Relaxed structures: Fm-3m Pt(111) on P21/c NdCuS2(001)

14 cells of Pt(111) on 2 of NdCuS2(001), with [2-31] along [010]; the film is strained by +1.9% and −2.6% in the plane and +0.6% along its normal. The learned potential PET-MAD placed the film on the substrate, for up to three pairs of terminations. DFT then relaxed up to 6 Å on each side of the interface, with the rest of the substrate held and the rest of the film rigid, and the same atoms of each slab alone.

The interface (Cu28Nd28Pt84S56), relaxed in r2SCAN+rVV10:
196
Lattice="0 7.1719 0 -12.9913 0 0 0 0 50.4" pbc="T T F"
S -10.388 5.082 6.798
S -3.893 5.082 6.798
Nd -11.06 0.262 8.14
Nd -4.564 0.262 8.14
Cu -12.018 4.679 8.353
Cu -5.523 4.679 8.353
S -7.175 6.425 8.419
S -0.679 6.425 8.419
S -12.737 2.599 8.581
S -6.241 2.599 8.581
Nd -8.689 4.093 8.786
Nd -2.193 4.093 8.786
Cu -7.368 1.136 9.923
Cu -0.872 1.136 9.923
S -9.59 1.67 10.083
S -3.095 1.67 10.083
S -10.749 5.561 10.245
S -4.253 5.561 10.245
Cu -6.507 6.016 10.636
Cu -0.012 6.016 10.636
Nd -11.607 3.182 11.57
Nd -5.112 3.182 11.57
S -7.717 4.408 11.799
S -1.222 4.408 11.799
S -6.622 0.827 12.146
S -0.126 0.827 12.146
Nd -9.216 6.823 12.296
Nd -2.72 6.823 12.296
Cu -7.857 2.463 13.274
Cu -1.361 2.463 13.274
S -10.082 1.969 13.663
S -3.586 1.969 13.663
S -11.201 5.203 13.678
S -4.706 5.203 13.678
Cu -6.93 4.709 14.067
Cu -0.435 4.709 14.067
Nd -12.071 0.37 15.008
Nd -5.575 0.37 15.008
S -8.176 6.346 15.183
S -1.68 6.346 15.183
S -7.082 2.76 15.539
S -0.586 2.76 15.539
Nd -9.682 3.956 15.715
Nd -3.186 3.956 15.715
Cu -8.327 1.123 16.655
Cu -1.831 1.123 16.655
S -10.552 1.617 17.044
S -4.056 1.617 17.044
S -11.671 5.555 17.059
S -5.176 5.555 17.059
Cu -7.4 6.049 17.448
Cu -0.905 6.049 17.448
Nd -12.541 3.216 18.388
Nd -6.045 3.216 18.388
S -8.646 4.412 18.564
S -2.15 4.412 18.564
S -7.552 0.826 18.919
S -1.056 0.826 18.919
Nd -10.152 6.802 19.095
Nd -3.656 6.802 19.095
Cu -8.797 2.463 20.036
Cu -2.301 2.463 20.036
S -11.022 1.969 20.424
S -4.526 1.969 20.424
S -12.141 5.203 20.439
S -5.646 5.203 20.439
Cu -7.87 4.709 20.828
Cu -1.375 4.709 20.828
Nd -6.515 0.37 21.769
Nd -0.019 0.37 21.769
S -9.116 6.346 21.945
S -2.62 6.346 21.945
S -8.021 2.76 22.3
S -1.526 2.76 22.3
Nd -10.622 3.956 22.476
Nd -4.126 3.956 22.476
Cu -9.267 1.123 23.416
Cu -2.771 1.123 23.416
S -11.492 1.617 23.805
S -4.996 1.617 23.805
S -12.611 5.555 23.82
S -6.116 5.555 23.82
Cu -8.34 6.049 24.209
Cu -1.845 6.049 24.209
Nd -6.949 3.234 25.209
Nd -0.454 3.245 25.207
S -9.572 4.407 25.271
S -3.069 4.414 25.321
S -8.465 0.824 25.638
S -1.984 0.84 25.643
Nd -11.072 6.799 25.884
Nd -4.586 6.811 25.866
Cu -9.759 2.472 26.717
Cu -3.194 2.473 26.833
S -11.96 1.98 27.259
S -5.425 1.98 27.284
S -6.538 5.206 27.343
S -0.042 5.203 27.386
Cu -8.778 4.794 27.508
Cu -2.27 4.75 27.596
Nd -7.489 0.4 28.438
Nd -1.044 0.432 28.395
S -10.008 6.363 28.589
S -3.57 6.357 28.59
S -8.902 2.833 28.805
S -2.415 2.803 28.998
Nd -11.367 3.998 29.412
Nd -4.925 4.014 29.416
Cu -3.4 0.936 30.088
Cu -9.853 1.199 30.066
S -12.202 0.909 30.559
S -6.574 1.856 30.7
Pt -8.045 0.738 31.978
Pt -8.92 5.413 32.041
Pt -6.005 6.018 32.001
Pt -0.604 6.933 31.992
Pt -4.949 1.35 32.133
Pt -12.61 2.514 32.115
Pt -9.823 2.92 32.141
Pt -7.015 3.579 32.085
Pt -1.475 4.448 32.089
Pt -11.661 4.972 32.104
Pt -3.247 6.457 32.077
Pt -10.712 0.271 32.237
Pt -2.299 1.923 32.197
Pt -4.168 3.971 32.183
Pt -6.386 0.402 34.374
Pt -3.601 0.912 34.44
Pt -8.214 2.441 34.398
Pt -5.451 2.965 34.437
Pt -12.872 3.956 34.407
Pt -10.08 4.499 34.427
Pt -7.296 5.009 34.35
Pt -4.526 5.543 34.431
Pt -1.711 6.05 34.397
Pt -9.137 7.06 34.374
Pt -0.797 1.409 34.455
Pt -11.002 1.935 34.474
Pt -2.643 3.482 34.48
Pt -11.95 6.536 34.47
Pt -2.021 0.413 36.695
Pt -12.221 0.933 36.709
Pt -9.422 1.441 36.692
Pt -6.659 1.956 36.682
Pt -3.876 2.476 36.701
Pt -1.081 2.985 36.712
Pt -11.288 3.51 36.691
Pt -8.5 4.007 36.68
Pt -5.744 4.532 36.683
Pt -2.957 5.042 36.689
Pt -0.168 5.541 36.683
Pt -10.342 6.064 36.688
Pt -7.587 6.566 36.658
Pt -4.815 7.092 36.687
Pt -10.657 0.438 38.936
Pt -7.873 0.951 38.936
Pt -5.089 1.463 38.936
Pt -2.305 1.975 38.936
Pt -12.513 2.487 38.936
Pt -9.729 3 38.936
Pt -6.945 3.512 38.936
Pt -4.161 4.024 38.936
Pt -1.377 4.537 38.936
Pt -11.585 5.049 38.936
Pt -8.801 5.561 38.936
Pt -6.017 6.073 38.936
Pt -3.233 6.586 38.936
Pt -0.449 7.098 38.936
Pt -6.331 0.449 41.196
Pt -3.547 0.961 41.196
Pt -0.763 1.473 41.196
Pt -10.971 1.986 41.196
Pt -8.187 2.498 41.196
Pt -5.403 3.01 41.196
Pt -2.619 3.522 41.196
Pt -12.827 4.035 41.196
Pt -10.043 4.547 41.196
Pt -7.259 5.059 41.196
Pt -4.475 5.572 41.196
Pt -1.691 6.084 41.196
Pt -11.899 6.596 41.196
Pt -9.115 7.108 41.196
Pt -2.003 0.461 43.497
Pt -12.21 0.973 43.497
Pt -9.426 1.485 43.497
Pt -6.642 1.997 43.497
Pt -3.859 2.51 43.497
Pt -1.075 3.022 43.497
Pt -11.282 3.534 43.497
Pt -8.498 4.046 43.497
Pt -5.714 4.559 43.497
Pt -2.93 5.071 43.497
Pt -0.147 5.583 43.497
Pt -10.354 6.096 43.497
Pt -7.57 6.608 43.497
Pt -4.786 7.12 43.497

The strained slab of Fm-3m Pt(111) alone (Pt84), relaxed in r2SCAN+rVV10:
84
Lattice="0 7.1719 0 -12.9913 0 0 0 0 25.6" pbc="T T F"
Pt -10.705 0.397 7.171
Pt -7.922 0.909 7.172
Pt -5.137 1.421 7.171
Pt -2.354 1.933 7.171
Pt -12.562 2.446 7.172
Pt -9.777 2.958 7.172
Pt -6.993 3.47 7.171
Pt -4.21 3.982 7.171
Pt -1.426 4.495 7.172
Pt -11.633 5.007 7.172
Pt -8.849 5.519 7.171
Pt -6.066 6.032 7.171
Pt -3.282 6.544 7.172
Pt -0.498 7.056 7.171
Pt -6.388 0.424 9.453
Pt -3.604 0.936 9.453
Pt -0.82 1.448 9.453
Pt -11.027 1.961 9.453
Pt -8.243 2.473 9.453
Pt -5.46 2.985 9.453
Pt -2.676 3.497 9.453
Pt -12.883 4.01 9.453
Pt -10.099 4.522 9.453
Pt -7.316 5.034 9.453
Pt -4.532 5.546 9.453
Pt -1.748 6.059 9.453
Pt -11.956 6.571 9.453
Pt -9.171 7.083 9.453
Pt -2.056 0.446 11.692
Pt -12.263 0.959 11.692
Pt -9.48 1.471 11.692
Pt -6.696 1.983 11.692
Pt -3.912 2.495 11.692
Pt -1.128 3.008 11.692
Pt -11.335 3.52 11.692
Pt -8.552 4.032 11.692
Pt -5.768 4.544 11.692
Pt -2.984 5.057 11.692
Pt -0.2 5.569 11.692
Pt -10.408 6.081 11.692
Pt -7.624 6.593 11.692
Pt -4.84 7.106 11.692
Pt -10.703 0.462 13.93
Pt -7.919 0.974 13.93
Pt -5.135 1.486 13.93
Pt -2.351 1.999 13.93
Pt -12.559 2.511 13.93
Pt -9.775 3.023 13.93
Pt -6.991 3.536 13.93
Pt -4.207 4.048 13.93
Pt -1.423 4.56 13.93
Pt -11.631 5.072 13.93
Pt -8.847 5.585 13.93
Pt -6.063 6.097 13.93
Pt -3.279 6.609 13.93
Pt -0.495 7.122 13.93
Pt -6.377 0.472 16.19
Pt -3.593 0.985 16.19
Pt -0.809 1.497 16.19
Pt -11.017 2.009 16.19
Pt -8.233 2.522 16.19
Pt -5.449 3.034 16.19
Pt -2.665 3.546 16.19
Pt -12.873 4.059 16.19
Pt -10.089 4.571 16.19
Pt -7.305 5.083 16.19
Pt -4.521 5.595 16.19
Pt -1.737 6.108 16.19
Pt -11.945 6.62 16.19
Pt -9.161 7.132 16.19
Pt -2.049 0.484 18.49
Pt -12.256 0.997 18.49
Pt -9.472 1.509 18.49
Pt -6.689 2.021 18.49
Pt -3.905 2.533 18.49
Pt -1.121 3.046 18.49
Pt -11.328 3.558 18.49
Pt -8.544 4.07 18.49
Pt -5.761 4.582 18.49
Pt -2.977 5.095 18.49
Pt -0.193 5.607 18.49
Pt -10.4 6.119 18.49
Pt -7.617 6.632 18.49
Pt -4.833 7.144 18.49
